Relaxed surfaces of Mg2SiS4 (Pnma)

Miller indices refer to the conventional cell with roughly a = 12.6 Å, b = 7.5 Å, c = 5.9 Å. A slab's termination, or an adsorbate's site, needn't be the most stable one. Unless it was free, the lattice is the bulk crystal's, which may come from another functional.

A (100) slab with H added as an adsorbate (1 H, 8 Mg, 16 S and 4 Si atoms), relaxed in r2SCAN with the first 20 atoms held:
29
Lattice="5.9263 0 0 0 7.4344 0 0 0 26.565" pbc="T T F"
S 4.391 0.218 6.66
S 4.391 3.499 6.66
Mg 5.253 5.576 7.377
S 1.476 1.859 7.557
Si 5.329 1.859 7.647
S 1.614 5.576 8.091
Mg 2.904 0.184 8.752
Mg 2.904 3.533 8.752
S 4.525 1.859 9.672
S 4.574 5.576 9.912
Si 0.747 5.576 10.071
S 1.62 3.876 11.012
S 1.62 7.276 11.012
Mg 0.12 1.859 11.727
Mg 3.083 5.576 12.338
S 4.583 0.158 13.053
S 4.583 3.559 13.053
Si 3.71 1.859 13.994
S 1.611 1.859 14.153
S 1.562 5.576 14.393
Mg 0.049 3.792 15.204
Mg 0.044 7.357 15.205
S 4.561 1.857 15.991
S 4.424 5.571 16.166
Si 2.122 5.577 16.526
Mg 2.29 1.856 16.751
S 1.247 3.844 17.471
H 4.757 5.575 17.469
S 1.241 7.305 17.472

A (100) slab with H added as an adsorbate (1 H, 8 Mg, 16 S and 4 Si atoms), relaxed in r2SCAN with the first 20 atoms held:
29
Lattice="5.9263 0 0 0 7.4344 0 0 0 26.565" pbc="T T F"
S 4.391 0.218 6.66
S 4.391 3.499 6.66
Mg 5.253 5.576 7.377
S 1.476 1.859 7.557
Si 5.329 1.859 7.647
S 1.614 5.576 8.091
Mg 2.904 0.184 8.752
Mg 2.904 3.533 8.752
S 4.525 1.859 9.672
S 4.574 5.576 9.912
Si 0.747 5.576 10.071
S 1.62 3.876 11.012
S 1.62 7.276 11.012
Mg 0.12 1.859 11.727
Mg 3.083 5.576 12.338
S 4.583 0.158 13.053
S 4.583 3.559 13.053
Si 3.71 1.859 13.994
S 1.611 1.859 14.153
S 1.562 5.576 14.393
Mg 5.843 7.269 15.101
Mg 5.848 3.885 15.283
S 4.596 1.836 16.025
Si 2.419 5.462 16.405
S 4.52 5.628 16.494
Mg 2.261 1.94 16.611
S 1.405 3.919 17.458
S 1.801 7.284 17.686
H 0.484 6.983 17.759

A (100) slab with H added as an adsorbate (1 H, 8 Mg, 16 S and 4 Si atoms, net moment 1 μB), relaxed in r2SCAN with the first 20 atoms held:
29
Lattice="5.9263 0 0 0 7.4344 0 0 0 26.565" pbc="T T F"
S 4.391 0.218 6.66
S 4.391 3.499 6.66
Mg 5.253 5.576 7.377
S 1.476 1.859 7.557
Si 5.329 1.859 7.647
S 1.614 5.576 8.091
Mg 2.904 0.184 8.752
Mg 2.904 3.533 8.752
S 4.525 1.859 9.672
S 4.574 5.576 9.912
Si 0.747 5.576 10.071
S 1.62 3.876 11.012
S 1.62 7.276 11.012
Mg 0.12 1.859 11.727
Mg 3.083 5.576 12.338
S 4.583 0.158 13.053
S 4.583 3.559 13.053
Si 3.71 1.859 13.994
S 1.611 1.859 14.153
S 1.562 5.576 14.393
Mg 5.885 3.881 15.266
Mg 5.891 7.271 15.303
S 4.597 1.862 15.961
Si 2.379 5.603 16.412
S 4.45 5.568 16.49
Mg 2.375 1.877 16.841
S 1.398 3.979 17.418
S 1.427 7.223 17.4
H 2.924 2.805 18.566

A (100) slab with H added as an adsorbate (1 H, 8 Mg, 16 S and 4 Si atoms), relaxed in r2SCAN with the first 20 atoms held:
29
Lattice="5.9263 0 0 0 7.4344 0 0 0 26.565" pbc="T T F"
S 4.391 0.218 6.66
S 4.391 3.499 6.66
Mg 5.253 5.576 7.377
S 1.476 1.859 7.557
Si 5.329 1.859 7.647
S 1.614 5.576 8.091
Mg 2.904 0.184 8.752
Mg 2.904 3.533 8.752
S 4.525 1.859 9.672
S 4.574 5.576 9.912
Si 0.747 5.576 10.071
S 1.62 3.876 11.012
S 1.62 7.276 11.012
Mg 0.12 1.859 11.727
Mg 3.083 5.576 12.338
S 4.583 0.158 13.053
S 4.583 3.559 13.053
Si 3.71 1.859 13.994
S 1.611 1.859 14.153
S 1.562 5.576 14.393
Mg 5.77 7.221 15.19
Mg 5.867 3.861 15.251
S 4.612 1.844 16.012
Si 2.404 5.452 16.369
S 4.476 5.543 16.521
Mg 2.351 2.058 16.653
S 1.484 7.369 17.223
S 1.38 3.971 17.489
H 1.19 6.926 18.463

A (100) slab (8 Mg, 16 S and 4 Si atoms), relaxed in HSE06+D4 with the first 20 atoms held:
28
Lattice="5.9263 0 0 0 7.4344 0 0 0 26.565" pbc="T T F"
S 4.391 0.218 6.66
S 4.391 3.499 6.66
Mg 5.253 5.576 7.377
S 1.476 1.859 7.557
Si 5.329 1.859 7.647
S 1.614 5.576 8.091
Mg 2.904 0.184 8.752
Mg 2.904 3.533 8.752
S 4.525 1.859 9.672
S 4.574 5.576 9.912
Si 0.747 5.576 10.071
S 1.62 3.876 11.012
S 1.62 7.276 11.012
Mg 0.12 1.859 11.727
Mg 3.083 5.576 12.338
S 4.583 0.158 13.053
S 4.583 3.559 13.053
Si 3.71 1.859 13.994
S 1.611 1.859 14.153
S 1.562 5.576 14.393
Mg 5.872 3.898 15.29
Mg 5.872 7.254 15.29
S 4.583 1.859 15.961
Si 2.376 5.576 16.393
S 4.447 5.576 16.465
Mg 2.296 1.859 16.673
S 1.433 3.936 17.368
S 1.433 7.216 17.368

A (100) slab with H added as an adsorbate (1 H, 8 Mg, 16 S and 4 Si atoms, net moment 1 μB), relaxed in HSE06+D4 with the first 20 atoms held:
29
Lattice="5.9263 0 0 0 7.4344 0 0 0 26.565" pbc="T T F"
S 4.391 0.218 6.66
S 4.391 3.499 6.66
Mg 5.253 5.576 7.377
S 1.476 1.859 7.557
Si 5.329 1.859 7.647
S 1.614 5.576 8.091
Mg 2.904 0.184 8.752
Mg 2.904 3.533 8.752
S 4.525 1.859 9.672
S 4.574 5.576 9.912
Si 0.747 5.576 10.071
S 1.62 3.876 11.012
S 1.62 7.276 11.012
Mg 0.12 1.859 11.727
Mg 3.083 5.576 12.338
S 4.583 0.158 13.053
S 4.583 3.559 13.053
Si 3.71 1.859 13.994
S 1.611 1.859 14.153
S 1.562 5.576 14.393
Mg 5.872 3.893 15.256
Mg 5.884 7.266 15.282
S 4.596 1.864 15.95
Si 2.386 5.602 16.388
S 4.453 5.573 16.466
Mg 2.344 1.875 16.758
S 1.411 3.977 17.381
S 1.426 7.225 17.363
H 2.952 2.821 18.557
